Relaxed crystal structures

Hg2In2S (R-3m), relaxed in r2SCAN+rVV10:
{"group": "R-3m", "cell": {"a": 3.816, "c": 28.579}, "sites": [["Hg", "6c", 0, 0, 0.2013], ["In", "6c", 0, 0, 0.3939], ["S", "3a", 0, 0, 0]]}
